Relaxed structures: Pm-3m CoGa(110) on Pm-3m LaMg(110)

2 cells of CoGa(110) on 1 of LaMg(110), with [1-10] along [001]; the film is strained by −1.2% and −1.2% in the plane and +1.0% along its normal. The learned potential PET-MAD placed the film on the substrate, for up to three pairs of terminations. DFT then relaxed up to 6 Å on each side of the interface, with the rest of the substrate held and the rest of the film rigid, and the same atoms of each slab alone.

The interface (12 Co, 12 Ga, 5 La and 5 Mg atoms), relaxed in r2SCAN+rVV10:
34
Lattice="3.9634 0 0 0 5.6052 0 0 0 38.4" pbc="T T F"
Mg 1.98 2.794 7.309
La 3.962 5.597 7.302
Mg 1.985 0.003 9.986
La 3.962 2.804 10.018
La 0 0 12.801
Mg 1.982 2.803 12.801
La 0.001 2.797 15.561
Mg 1.983 5.599 15.577
La 0.004 0.028 18.434
Mg 1.984 2.832 18.416
Ga 1.997 1.415 20.788
Co 0.015 2.83 20.788
Ga 1.997 4.247 20.788
Co 0.016 0.028 20.973
Co 1.999 0.028 22.908
Ga 0.017 1.458 22.868
Co 1.999 2.831 22.884
Ga 0.017 4.203 22.868
Co 0.018 0.028 24.895
Ga 1.999 1.429 24.897
Co 0.018 2.831 24.903
Ga 1.999 4.232 24.897
Co 1.999 0.028 26.903
Ga 0.018 1.429 26.927
Co 1.999 2.83 26.903
Ga 0.018 4.232 26.927
Co 0.015 0.027 28.897
Ga 1.997 1.43 28.937
Co 0.015 2.83 28.897
Ga 1.997 4.232 28.937
Co 1.994 0.029 30.837
Co 1.994 2.831 30.837
Ga 0.013 1.43 31.148
Ga 0.013 4.233 31.148

The strained slab of Pm-3m CoGa(110) alone (12 Co and 12 Ga atoms), relaxed in r2SCAN+rVV10:
24
Lattice="3.9634 0 0 0 5.6052 0 0 0 24" pbc="T T F"
Ga 1.999 1.434 6.763
Ga 1.999 4.236 6.763
Co 0.016 0.032 7.076
Co 0.016 2.834 7.076
Co 2.001 0.03 9.012
Ga 0.019 1.433 8.976
Co 2.001 2.833 9.012
Ga 0.019 4.235 8.976
Co 0.021 0.031 11.009
Ga 2.003 1.432 10.982
Co 0.021 2.833 11.009
Ga 2.003 4.235 10.982
Co 2.005 0.031 12.991
Ga 0.024 1.433 13.015
Co 2.005 2.834 12.991
Ga 0.024 4.236 13.015
Co 0.021 0.03 14.985
Ga 2.002 1.433 15.025
Co 0.021 2.833 14.985
Ga 2.002 4.236 15.025
Co 1.999 0.032 16.925
Co 1.999 2.835 16.925
Ga 0.019 1.434 17.237
Ga 0.019 4.237 17.237
